Relaxed structures: Fd-3m ZnRh2O4(110) on Fm-3m BaF2(110)

1 cell of ZnRh2O4(110) on 2 of BaF2(110), with [1-10] along [001]; the film is strained by +2.3% and +2.3% in the plane and −2.0% along its normal. The learned potential PET-MAD placed the film on the substrate, for up to three pairs of terminations. DFT then relaxed up to 6 Å on each side of the interface, with the rest of the substrate held and the rest of the film rigid, and the same atoms of each slab alone.

The interface (18 Ba, 36 F, 64 O, 32 Rh and 16 Zn atoms), relaxed in r2SCAN+rVV10:
166
Lattice="0 6.1552 0 -8.7048 0 0 0 0 56" pbc="T T F"
F -6.528 1.424 6.811
F -2.176 1.424 6.811
F -6.527 4.73 6.8
F -2.175 4.73 6.8
Ba -4.354 0 6.888
Ba -0.001 0 6.888
F -4.352 1.529 8.945
F 0 1.529 8.945
Ba -6.531 3.079 8.865
Ba -2.179 3.079 8.865
F -4.354 4.629 8.944
F -0.001 4.629 8.944
Ba -4.354 0.001 11.139
Ba -0.002 0.001 11.139
F -6.53 1.545 11.107
F -2.177 1.545 11.107
F -6.528 4.61 11.107
F -2.176 4.61 11.107
F -4.352 1.539 13.305
F 0 1.539 13.305
Ba -6.529 3.078 13.305
Ba -2.176 3.078 13.305
F -4.352 4.616 13.305
F 0 4.616 13.305
Ba -4.352 0 15.482
Ba 0 0 15.482
F -6.529 1.539 15.482
F -2.176 1.539 15.482
F -6.529 4.616 15.482
F -2.176 4.616 15.482
F -4.352 1.539 17.658
F 0 1.539 17.658
Ba -6.529 3.078 17.658
Ba -2.176 3.078 17.658
F -4.352 4.616 17.658
F 0 4.616 17.658
Ba -4.359 0.004 19.831
F -6.541 1.539 19.845
F -2.176 1.543 19.84
F -6.546 4.614 19.848
F -2.172 4.618 19.846
Ba -0.007 0.001 19.889
F -4.334 1.509 22.024
Ba -6.585 3.075 22.013
Ba -2.147 3.081 22.01
F -4.364 4.603 21.997
F -0.052 1.506 22.093
F -0.02 4.69 22.148
F -6.56 1.245 23.904
Ba -4.373 6.092 24.128
F -2.208 1.541 24.182
F -6.466 4.367 24.295
F -2.287 4.488 24.292
Ba -0.062 0.102 24.524
Rh -6.517 2.612 25.55
O -4.48 2.352 25.601
O -8.503 2.664 25.55
Zn -2.645 2.934 25.598
O -6.511 1.035 26.779
Rh -8.628 3.932 27.034
O -6.648 3.906 26.993
O -2.424 0.939 27.127
Rh -4.5 0.953 27.054
O -2.008 3.938 27.117
Zn -7.643 0.928 28.391
O -4.24 2.324 28.49
Rh -2.203 2.442 28.497
O -0.17 2.602 28.501
Zn -5.448 3.986 28.49
Rh -2.22 5.538 28.451
O -0.148 5.482 28.495
O -4.295 5.598 28.506
O -2.344 0.882 29.839
O -2.084 4.017 29.845
Rh -4.393 0.913 29.943
Rh -0.037 4.023 29.945
O -6.457 0.933 30.036
O -6.677 4.01 30.063
Zn -1.099 0.927 31.407
O -4.501 2.359 31.406
Rh -6.568 2.471 31.405
O -8.635 2.579 31.405
Zn -3.331 4.011 31.407
O -8.628 5.431 31.406
Rh -6.568 5.548 31.407
O -4.51 5.661 31.408
O -6.458 0.931 32.772
O -6.678 4.011 32.772
Rh -4.393 0.931 32.88
Rh -0.039 4.006 32.881
O -2.328 0.934 32.986
O -2.104 4.006 32.988
Zn -7.683 0.934 34.353
O -4.275 2.353 34.352
Rh -2.216 2.47 34.354
O -0.158 2.584 34.354
Zn -5.451 4.005 34.353
O -0.149 5.437 34.353
Rh -2.215 5.549 34.352
O -4.282 5.657 34.352
O -2.326 0.934 35.719
O -2.106 4.009 35.718
Rh -4.391 0.928 35.827
Rh -0.041 4.008 35.826
O -6.456 0.928 35.934
O -6.681 4.012 35.932
Zn -1.099 0.927 37.299
O -4.501 2.359 37.299
Rh -6.568 2.471 37.298
O -8.635 2.579 37.298
Zn -3.331 4.011 37.299
O -8.628 5.431 37.299
Rh -6.568 5.548 37.3
O -4.51 5.661 37.3
O -6.458 0.931 38.665
O -6.678 4.011 38.665
Rh -4.393 0.931 38.772
Rh -0.039 4.006 38.774
O -2.328 0.934 38.879
O -2.104 4.006 38.881
Zn -7.683 0.934 40.246
O -4.275 2.353 40.245
Rh -2.216 2.47 40.246
O -0.158 2.584 40.247
Zn -5.451 4.005 40.246
O -0.149 5.437 40.245
Rh -2.215 5.549 40.244
O -4.282 5.657 40.244
O -2.326 0.934 41.611
O -2.106 4.009 41.611
Rh -4.391 0.928 41.72
Rh -0.041 4.008 41.718
O -6.456 0.928 41.827
O -6.681 4.012 41.825
Zn -1.099 0.927 43.192
O -4.501 2.359 43.192
Rh -6.568 2.471 43.191
O -8.635 2.579 43.191
Zn -3.331 4.011 43.192
O -8.628 5.431 43.191
Rh -6.568 5.548 43.193
O -4.51 5.661 43.193
O -6.459 0.933 44.549
O -6.675 4.009 44.558
O -2.344 0.941 44.75
Rh -4.393 0.952 44.663
Rh -0.032 3.984 44.659
O -2.092 3.987 44.776
Zn -7.649 0.911 46.133
O -4.27 2.414 46.111
Rh -2.208 2.482 46.136
O -0.135 2.527 46.112
Rh -2.226 5.523 46.115
O -4.266 5.715 46.141
Zn -5.464 4.011 46.187
O -0.163 5.364 46.168
O -2.428 0.942 47.509
O -2.005 4.006 47.462
Rh -4.506 0.928 47.605
Rh -8.66 3.957 47.596
O -6.518 0.869 47.713
O -6.656 4.032 47.746
Zn -1.232 0.11 48.587
Rh -6.535 5.533 48.98
O -8.578 5.25 49.144
O -4.686 5.908 49.073

The strained slab of Fd-3m ZnRh2O4(110) alone (64 O, 32 Rh and 16 Zn atoms), relaxed in r2SCAN+rVV10:
112
Lattice="0 6.1552 0 -8.7048 0 0 0 0 38.4" pbc="T T F"
O -4.603 2.19 7.412
O -8.54 2.694 7.488
Rh -6.671 2.422 7.559
Zn -3.235 3.198 7.932
O -6.487 0.929 8.773
O -6.663 3.899 8.809
Rh -4.49 0.861 8.915
Rh -8.668 3.993 8.896
O -2.038 4.014 9.011
O -2.442 0.923 9.053
Zn -7.7 0.93 10.319
O -4.296 2.297 10.338
Rh -2.225 2.441 10.388
O -0.174 2.634 10.363
Zn -5.504 3.974 10.379
O -0.182 5.503 10.414
O -4.314 5.58 10.416
Rh -2.242 5.559 10.375
O -2.364 0.911 11.737
Rh -4.42 0.906 11.843
O -2.101 4.012 11.752
Rh -0.057 4.028 11.839
O -6.478 0.93 11.945
O -6.697 4.01 11.955
Zn -1.117 0.926 13.306
O -4.519 2.358 13.306
Rh -6.586 2.47 13.305
O -8.653 2.578 13.305
Zn -3.349 4.01 13.306
O -8.646 5.43 13.306
Rh -6.586 5.547 13.307
O -4.528 5.66 13.308
O -6.476 0.93 14.672
O -6.696 4.011 14.672
Rh -4.411 0.93 14.779
Rh -0.057 4.005 14.781
O -2.346 0.933 14.886
O -2.122 4.005 14.888
Zn -7.701 0.933 16.253
O -4.293 2.352 16.252
Rh -2.234 2.469 16.253
O -0.176 2.583 16.254
Zn -5.469 4.004 16.253
O -0.167 5.436 16.252
Rh -2.233 5.548 16.252
O -4.301 5.655 16.251
O -2.344 0.933 17.618
O -2.124 4.008 17.618
Rh -4.409 0.927 17.727
Rh -0.059 4.008 17.726
O -6.474 0.927 17.834
O -6.699 4.011 17.832
Zn -1.117 0.926 19.199
O -4.519 2.358 19.199
Rh -6.586 2.47 19.198
O -8.653 2.578 19.198
Zn -3.349 4.01 19.199
O -8.646 5.43 19.198
Rh -6.586 5.547 19.2
O -4.528 5.66 19.2
O -6.476 0.93 20.564
O -6.696 4.011 20.565
Rh -4.411 0.93 20.672
Rh -0.057 4.005 20.673
O -2.346 0.933 20.778
O -2.122 4.005 20.78
Zn -7.701 0.933 22.145
O -4.293 2.352 22.145
Rh -2.234 2.469 22.146
O -0.176 2.583 22.146
Zn -5.469 4.004 22.145
O -0.167 5.436 22.145
Rh -2.233 5.548 22.144
O -4.301 5.655 22.144
O -2.344 0.933 23.511
O -2.124 4.008 23.511
Rh -4.409 0.927 23.62
Rh -0.059 4.008 23.618
O -6.474 0.927 23.727
O -6.699 4.011 23.725
Zn -1.117 0.926 25.092
O -4.519 2.358 25.091
Rh -6.586 2.47 25.091
O -8.653 2.578 25.09
Zn -3.349 4.01 25.092
O -8.646 5.43 25.091
Rh -6.586 5.547 25.092
O -4.528 5.66 25.093
O -6.477 0.932 26.449
O -6.693 4.008 26.458
O -2.362 0.94 26.649
Rh -4.411 0.951 26.562
Rh -0.05 3.983 26.558
O -2.11 3.986 26.676
Zn -7.667 0.91 28.033
O -4.288 2.413 28.011
Rh -2.226 2.481 28.035
O -0.153 2.526 28.012
Rh -2.244 5.522 28.015
O -4.285 5.714 28.04
Zn -5.482 4.01 28.087
O -0.182 5.363 28.068
O -2.446 0.941 29.409
O -2.023 4.005 29.362
Rh -4.524 0.927 29.504
Rh -8.678 3.956 29.496
O -6.536 0.868 29.613
O -6.674 4.031 29.646
Zn -1.25 0.109 30.487
Rh -6.554 5.532 30.88
O -8.596 5.249 31.044
O -4.704 5.907 30.972

The interface (18 Ba, 36 F, 64 O, 32 Rh and 16 Zn atoms), relaxed in r2SCAN+rVV10:
166
Lattice="0 6.1552 0 -8.7048 0 0 0 0 56" pbc="T T F"
F -6.528 1.424 6.676
F -2.176 1.424 6.676
F -6.527 4.73 6.665
F -2.175 4.73 6.665
Ba -4.354 0 6.753
Ba -0.001 0 6.753
Ba -6.531 3.079 8.731
Ba -2.179 3.079 8.731
F -4.352 1.529 8.81
F 0 1.529 8.81
F -4.354 4.629 8.809
F -0.001 4.629 8.809
Ba -4.354 0.001 11.005
Ba -0.002 0.001 11.005
F -6.53 1.545 10.972
F -2.177 1.545 10.972
F -6.528 4.61 10.972
F -2.176 4.61 10.972
F -4.352 1.539 13.171
F 0 1.539 13.171
Ba -6.529 3.078 13.171
Ba -2.176 3.078 13.171
F -4.352 4.616 13.171
F 0 4.616 13.171
Ba -4.352 0 15.347
Ba 0 0 15.347
F -6.529 1.539 15.347
F -2.176 1.539 15.347
F -6.529 4.616 15.347
F -2.176 4.616 15.347
F -4.352 1.539 17.523
F 0 1.539 17.523
Ba -6.529 3.078 17.523
Ba -2.176 3.078 17.523
F -4.352 4.616 17.523
F 0 4.616 17.523
Ba -8.679 0 19.676
F -6.508 1.548 19.728
F -2.183 1.517 19.687
F -6.503 4.603 19.735
F -2.185 4.619 19.69
Ba -4.362 6.149 19.752
Ba -2.19 3.055 21.811
F -0.01 4.619 21.813
F -8.697 1.507 21.85
F -4.349 1.538 21.977
Ba -6.516 3.087 21.982
F -4.285 4.67 22.021
F -1.912 1.535 24.012
F -6.588 4.693 24.009
Ba -8.662 6.092 23.957
F -6.741 1.587 24.147
F -1.611 4.146 24.116
Ba -4.603 0.118 24.27
Rh -1.237 2.767 25.519
O -3.118 2.748 25.942
O -2.871 5.817 25.966
O -1.004 1.362 27.076
O -0.985 4.106 27.084
O -5.138 1.09 27.179
Rh -3.118 1.2 27.179
Rh -3.121 4.287 27.18
O -5.129 4.39 27.211
Zn -0.211 5.817 27.54
Zn -5.949 2.741 27.612
O -3.22 5.823 28.548
O -3.022 2.744 28.573
Rh -0.947 2.738 28.602
Rh -5.293 5.822 28.587
O -7.572 2.742 28.73
O -7.387 5.822 28.727
O -5.433 1.11 30.094
Rh -7.482 1.207 30.098
O -0.843 1.303 30.079
Zn -4.245 2.746 30.115
O -0.842 4.176 30.076
Rh -7.481 4.28 30.096
O -5.432 4.385 30.091
Zn -2.032 5.818 30.125
O -7.374 5.821 31.45
O -7.594 2.747 31.45
Rh -0.955 2.741 31.559
Rh -5.309 5.821 31.558
O -3.02 2.741 31.666
O -3.244 5.824 31.664
O -5.191 1.088 33.031
Rh -3.132 1.205 33.032
O -1.073 1.319 33.032
Zn -6.367 2.74 33.031
O -1.065 4.172 33.031
Rh -3.131 4.284 33.03
O -5.199 4.392 33.03
Zn -8.599 5.824 33.031
O -3.022 2.744 34.396
O -3.241 5.824 34.397
Rh -0.957 2.744 34.504
Rh -5.307 5.819 34.505
O -7.596 2.747 34.61
O -7.372 5.818 34.612
O -5.417 1.094 35.977
Rh -7.484 1.206 35.976
O -0.846 1.314 35.976
Zn -4.247 2.747 35.977
O -0.839 4.166 35.977
Rh -7.484 4.283 35.978
O -5.426 4.396 35.979
Zn -2.015 5.818 35.977
O -7.594 2.747 37.343
O -7.374 5.821 37.343
Rh -0.955 2.741 37.452
Rh -5.309 5.821 37.45
O -3.02 2.741 37.559
O -3.244 5.824 37.557
O -5.191 1.088 38.923
Rh -3.132 1.205 38.924
O -1.073 1.319 38.925
Zn -6.367 2.74 38.924
O -1.065 4.172 38.923
Rh -3.131 4.284 38.923
O -5.199 4.392 38.923
Zn -8.599 5.824 38.924
O -3.022 2.744 40.289
O -3.241 5.824 40.289
Rh -0.957 2.744 40.397
Rh -5.307 5.819 40.398
O -7.596 2.747 40.503
O -7.372 5.818 40.505
O -5.417 1.094 41.87
Rh -7.484 1.206 41.869
O -0.846 1.314 41.869
Zn -4.247 2.747 41.87
O -0.839 4.166 41.87
Rh -7.484 4.283 41.871
O -5.426 4.396 41.871
Zn -2.015 5.818 41.87
O -7.594 2.747 43.236
O -7.374 5.821 43.235
Rh -0.955 2.741 43.344
Rh -5.309 5.821 43.343
O -3.244 5.824 43.449
O -3.02 2.741 43.452
O -5.2 1.089 44.83
Rh -3.131 1.203 44.803
O -1.075 1.296 44.805
Zn -6.392 2.742 44.795
O -1.076 4.187 44.802
Rh -3.132 4.285 44.802
O -5.201 4.399 44.828
Zn -8.558 5.818 44.81
O -3.021 2.746 46.176
O -3.227 5.822 46.17
Rh -0.936 2.743 46.297
Rh -5.306 5.821 46.309
O -7.593 2.744 46.373
O -7.361 5.822 46.402
Zn -1.58 5.822 47.227
Zn -4.494 2.744 47.404
O -0.768 4.192 47.649
O -0.767 1.297 47.65
O -5.376 1.079 47.795
Rh -7.49 1.238 47.795
Rh -7.491 4.249 47.797
O -5.376 4.412 47.798
O -7.372 2.744 48.969
O -7.343 5.824 49.076
Rh -5.442 5.816 49.315

The strained slab of Fd-3m ZnRh2O4(110) alone (64 O, 32 Rh and 16 Zn atoms), relaxed in r2SCAN+rVV10:
112
Lattice="0 6.1552 0 -8.7048 0 0 0 0 38.4" pbc="T T F"
Rh -1.123 2.745 7.296
O -3.007 2.737 7.595
O -2.929 5.815 7.714
Rh -3.124 1.177 8.869
O -1.02 1.325 8.895
O -1.019 4.152 8.897
Rh -3.125 4.298 8.869
O -5.1 1.116 9.014
O -5.101 4.362 9.013
Zn -0.17 5.817 9.293
Zn -5.937 2.739 9.443
O -2.99 2.738 10.276
Rh -5.268 5.816 10.347
O -3.212 5.815 10.275
Rh -0.94 2.737 10.356
O -7.567 2.739 10.495
O -7.346 5.817 10.486
O -5.408 1.108 11.846
O -0.823 1.299 11.836
Zn -4.199 2.738 11.845
O -0.824 4.175 11.836
O -5.408 4.369 11.844
Rh -7.463 1.2 11.853
Rh -7.464 4.277 11.853
Zn -2.01 5.814 11.856
O -7.574 2.741 13.2
O -7.354 5.816 13.2
Rh -0.935 2.735 13.309
Rh -5.289 5.816 13.307
O -3 2.735 13.416
O -3.224 5.819 13.414
O -5.171 1.083 14.78
Rh -3.112 1.2 14.781
O -1.053 1.313 14.782
Zn -6.347 2.735 14.781
O -1.045 4.166 14.78
Rh -3.111 4.278 14.779
O -5.178 4.386 14.779
Zn -8.579 5.819 14.781
O -3.002 2.738 16.146
O -3.221 5.819 16.146
Rh -0.937 2.738 16.254
Rh -5.287 5.813 16.255
O -7.577 2.741 16.36
O -7.352 5.813 16.362
O -5.397 1.089 17.727
Rh -7.464 1.201 17.726
O -0.826 1.309 17.726
Zn -4.227 2.741 17.727
O -0.819 4.16 17.727
Rh -7.464 4.277 17.728
O -5.406 4.391 17.728
Zn -1.995 5.812 17.727
O -7.574 2.741 19.093
O -7.354 5.816 19.092
Rh -0.935 2.735 19.201
Rh -5.289 5.816 19.2
O -3 2.735 19.308
O -3.224 5.819 19.306
O -5.171 1.083 20.673
Rh -3.112 1.2 20.674
O -1.053 1.313 20.675
Zn -6.347 2.735 20.673
O -1.045 4.166 20.673
Rh -3.111 4.278 20.672
O -5.178 4.386 20.672
Zn -8.579 5.819 20.673
O -3.002 2.738 22.039
O -3.221 5.819 22.039
Rh -0.937 2.738 22.146
Rh -5.287 5.813 22.148
O -7.577 2.741 22.253
O -7.352 5.813 22.255
O -5.397 1.089 23.619
Rh -7.464 1.201 23.619
O -0.826 1.309 23.619
Zn -4.227 2.741 23.62
O -0.819 4.16 23.619
Rh -7.464 4.277 23.62
O -5.406 4.391 23.621
Zn -1.995 5.812 23.62
O -7.574 2.741 24.985
O -7.354 5.816 24.985
Rh -0.935 2.735 25.094
Rh -5.289 5.816 25.093
O -3 2.735 25.201
O -3.224 5.819 25.199
Zn -6.372 2.737 26.545
O -5.18 1.083 26.579
Rh -3.111 1.198 26.553
O -1.055 1.291 26.554
O -1.056 4.181 26.551
Rh -3.112 4.28 26.551
O -5.181 4.394 26.578
Zn -8.538 5.813 26.559
O -3.001 2.74 27.926
O -3.207 5.817 27.92
Rh -0.916 2.738 28.047
O -7.573 2.739 28.123
Rh -5.286 5.815 28.059
O -7.34 5.816 28.152
Zn -1.56 5.817 28.977
Zn -4.474 2.738 29.154
O -0.747 1.292 29.4
O -0.748 4.186 29.399
O -5.356 1.073 29.545
Rh -7.471 1.232 29.545
Rh -7.471 4.243 29.546
O -5.356 4.407 29.547
O -7.352 2.738 30.719
O -7.323 5.819 30.826
Rh -5.422 5.811 31.064

The interface (18 Ba, 36 F, 64 O, 32 Rh and 16 Zn atoms), relaxed in r2SCAN+rVV10:
166
Lattice="0 6.1552 0 -8.7048 0 0 0 0 56" pbc="T T F"
F -6.528 1.424 6.777
F -2.176 1.424 6.777
F -6.527 4.73 6.766
F -2.175 4.73 6.766
Ba -4.354 0 6.854
Ba -0.001 0 6.854
Ba -6.531 3.079 8.831
Ba -2.179 3.079 8.831
F -4.352 1.529 8.911
F 0 1.529 8.911
F -4.354 4.629 8.91
F -0.001 4.629 8.91
Ba -4.354 0.001 11.105
Ba -0.002 0.001 11.105
F -6.53 1.545 11.073
F -2.177 1.545 11.073
F -6.528 4.61 11.073
F -2.176 4.61 11.073
F -4.352 1.539 13.271
F 0 1.539 13.271
Ba -6.529 3.078 13.271
Ba -2.176 3.078 13.271
F -4.352 4.616 13.271
F 0 4.616 13.271
Ba -4.352 0 15.447
Ba 0 0 15.447
F -6.529 1.539 15.447
F -2.176 1.539 15.447
F -6.529 4.616 15.447
F -2.176 4.616 15.447
F -4.352 1.539 17.624
F 0 1.539 17.624
Ba -6.529 3.078 17.624
Ba -2.176 3.078 17.624
F -4.352 4.616 17.624
F 0 4.616 17.624
Ba -8.704 0.005 19.787
Ba -4.338 0.01 19.829
F -2.175 1.545 19.82
F -6.514 1.559 19.815
F -6.51 4.62 19.806
F -2.176 4.62 19.813
F -8.633 1.569 21.959
Ba -6.483 3.105 21.971
Ba -2.192 3.084 22.047
F -8.64 4.645 21.964
F -4.38 4.668 22.046
F -4.411 1.491 22.059
F -2.114 4.781 23.935
Ba -0.082 0.064 24.033
F -2.163 1.449 24.001
F -6.577 4.792 24.178
Ba -4.184 6.1 24.28
F -6.54 1.795 24.387
O -4.671 3.607 25.631
Rh -6.63 3.392 25.669
O -8.697 3.399 25.834
Zn -3.415 3.406 27.016
Rh -0.27 1.871 27.125
O -6.85 2.006 27.139
O -6.871 4.839 27.092
Rh -0.275 4.969 27.128
O -2.232 1.803 27.194
O -2.239 5.057 27.182
Zn -5.997 0.332 27.505
Rh -2.425 0.349 28.512
O -0.388 0.34 28.486
O -0.066 3.408 28.499
Rh -6.741 3.43 28.584
O -4.486 0.354 28.677
O -4.701 3.429 28.706
O -2.533 1.786 30.036
Rh -4.582 1.899 30.041
O -6.648 1.981 30.035
Zn -1.385 3.428 30.023
O -6.649 4.887 30.035
Rh -4.581 4.964 30.04
O -2.532 5.072 30.035
Zn -7.852 0.354 30.063
O -4.482 0.354 31.391
O -4.701 3.434 31.392
Rh -2.417 0.353 31.499
Rh -6.767 3.428 31.501
O -0.352 0.357 31.606
O -0.127 3.428 31.608
Zn -5.707 0.356 32.973
O -2.299 1.776 32.972
Rh -0.239 1.893 32.973
O -6.886 2.006 32.974
Zn -3.475 3.428 32.973
O -6.877 4.859 32.972
Rh -0.239 4.971 32.971
O -2.306 5.079 32.971
O -0.349 0.357 34.338
O -0.129 3.431 34.338
Rh -2.415 0.351 34.447
Rh -6.769 3.431 34.446
O -4.48 0.351 34.554
O -4.704 3.434 34.552
Zn -7.827 0.35 35.919
O -2.525 1.782 35.919
Rh -4.591 1.894 35.918
O -6.659 2.002 35.918
Zn -1.354 3.434 35.919
O -6.651 4.853 35.918
Rh -4.592 4.97 35.92
O -2.533 5.084 35.92
O -4.482 0.354 37.284
O -4.701 3.434 37.285
Rh -2.417 0.353 37.392
Rh -6.767 3.428 37.393
O -0.352 0.357 37.498
O -0.127 3.428 37.5
Zn -5.707 0.356 38.865
O -2.299 1.776 38.865
Rh -0.239 1.893 38.866
O -6.886 2.006 38.867
Zn -3.475 3.428 38.865
O -6.877 4.859 38.865
Rh -0.239 4.971 38.864
O -2.306 5.079 38.864
O -0.349 0.357 40.231
O -0.129 3.431 40.23
Rh -2.415 0.351 40.34
Rh -6.769 3.431 40.338
O -4.48 0.351 40.447
O -4.704 3.434 40.445
Zn -7.827 0.35 41.812
O -2.525 1.782 41.811
Rh -4.591 1.894 41.81
O -6.659 2.002 41.81
Zn -1.354 3.434 41.812
O -6.651 4.853 41.811
Rh -4.592 4.97 41.812
O -2.533 5.084 41.813
O -4.482 0.354 43.177
O -4.701 3.434 43.177
Rh -2.417 0.353 43.284
Rh -6.767 3.428 43.286
O -0.352 0.357 43.391
O -0.127 3.428 43.393
Zn -3.511 3.43 44.736
Rh -0.232 4.977 44.749
Zn -5.751 0.351 44.753
O -2.304 1.787 44.758
Rh -0.23 1.886 44.752
O -6.887 2.002 44.757
O -6.888 4.857 44.755
O -2.304 5.078 44.757
O -0.358 0.353 46.102
O -0.118 3.433 46.12
Rh -2.408 0.353 46.202
O -4.44 0.355 46.3
Rh -6.765 3.431 46.284
O -4.727 3.434 46.322
Zn -1.552 3.43 47.351
O -6.57 1.949 47.608
O -6.566 4.912 47.61
O -2.518 1.791 47.692
Rh -4.606 1.89 47.685
Rh -4.602 4.976 47.686
O -2.515 5.072 47.689
Zn -7.724 0.351 47.791
O -4.299 0.357 48.927
Rh -2.147 0.351 49.047
O -0.314 0.343 49.205

The strained slab of Fd-3m ZnRh2O4(110) alone (64 O, 32 Rh and 16 Zn atoms), relaxed in r2SCAN+rVV10:
112
Lattice="0 6.1552 0 -8.7048 0 0 0 0 38.4" pbc="T T F"
O -4.648 3.443 7.412
Rh -6.47 3.444 7.588
O -8.608 3.445 7.658
Zn -3.362 3.444 8.842
Rh -0.259 1.934 8.934
O -6.878 2.004 8.937
O -6.879 4.884 8.937
Rh -0.26 4.955 8.934
O -2.218 1.839 8.99
O -2.219 5.051 8.989
Zn -5.936 0.366 9.274
Rh -2.414 0.367 10.308
O -0.39 0.367 10.284
O -0.066 3.445 10.321
Rh -6.744 3.443 10.408
O -4.478 0.367 10.484
O -4.701 3.444 10.501
O -2.529 1.797 11.841
Rh -4.577 1.911 11.847
O -6.644 1.99 11.845
Zn -1.399 3.444 11.849
O -6.644 4.896 11.846
Rh -4.577 4.979 11.847
O -2.529 5.091 11.839
Zn -7.864 0.365 11.851
O -4.477 0.366 13.199
O -4.697 3.447 13.2
Rh -2.412 0.366 13.307
Rh -6.762 3.441 13.308
O -0.347 0.369 13.413
O -0.122 3.441 13.415
Zn -5.702 0.369 14.78
O -2.294 1.788 14.78
Rh -0.235 1.905 14.781
O -6.881 2.019 14.782
Zn -3.47 3.44 14.78
O -6.872 4.872 14.78
Rh -0.234 4.984 14.779
O -2.301 5.092 14.779
O -0.344 0.369 16.146
O -0.124 3.444 16.146
Rh -2.41 0.363 16.255
Rh -6.764 3.444 16.253
O -4.475 0.363 16.362
O -4.699 3.447 16.36
Zn -7.822 0.363 17.727
O -2.52 1.794 17.726
Rh -4.586 1.906 17.726
O -6.654 2.014 17.725
Zn -1.35 3.447 17.727
O -6.646 4.866 17.726
Rh -4.587 4.983 17.727
O -2.529 5.096 17.728
O -4.477 0.366 19.092
O -4.697 3.447 19.092
Rh -2.412 0.366 19.2
Rh -6.762 3.441 19.201
O -0.347 0.369 19.306
O -0.122 3.441 19.308
Zn -5.702 0.369 20.673
O -2.294 1.788 20.672
Rh -0.235 1.905 20.674
O -6.881 2.019 20.674
Zn -3.47 3.44 20.673
O -6.872 4.872 20.673
Rh -0.234 4.984 20.672
O -2.301 5.092 20.672
O -0.344 0.369 22.039
O -0.124 3.444 22.038
Rh -2.41 0.363 22.147
Rh -6.764 3.444 22.146
O -4.475 0.363 22.254
O -4.699 3.447 22.252
Zn -7.822 0.363 23.619
O -2.52 1.794 23.619
Rh -4.586 1.906 23.618
O -6.654 2.014 23.618
Zn -1.35 3.447 23.619
O -6.646 4.866 23.619
Rh -4.587 4.983 23.62
O -2.529 5.096 23.62
O -4.477 0.366 24.985
O -4.697 3.447 24.985
Rh -2.412 0.366 25.092
Rh -6.762 3.441 25.094
O -0.347 0.369 25.199
O -0.122 3.441 25.201
Zn -3.506 3.443 26.544
Zn -5.746 0.363 26.56
O -2.299 1.799 26.566
Rh -0.226 1.898 26.559
O -6.882 2.014 26.565
O -6.883 4.87 26.563
Rh -0.227 4.99 26.557
O -2.299 5.091 26.564
O -0.353 0.366 27.909
O -0.113 3.445 27.927
Rh -2.404 0.365 28.01
O -4.435 0.368 28.107
Rh -6.76 3.443 28.091
O -4.722 3.447 28.13
Zn -1.547 3.442 29.158
O -6.565 1.962 29.416
O -6.561 4.925 29.418
O -2.513 1.803 29.499
Rh -4.601 1.903 29.493
Rh -4.597 4.989 29.494
O -2.51 5.085 29.497
Zn -7.719 0.363 29.599
O -4.294 0.37 30.734
Rh -2.142 0.364 30.855
O -0.309 0.356 31.012
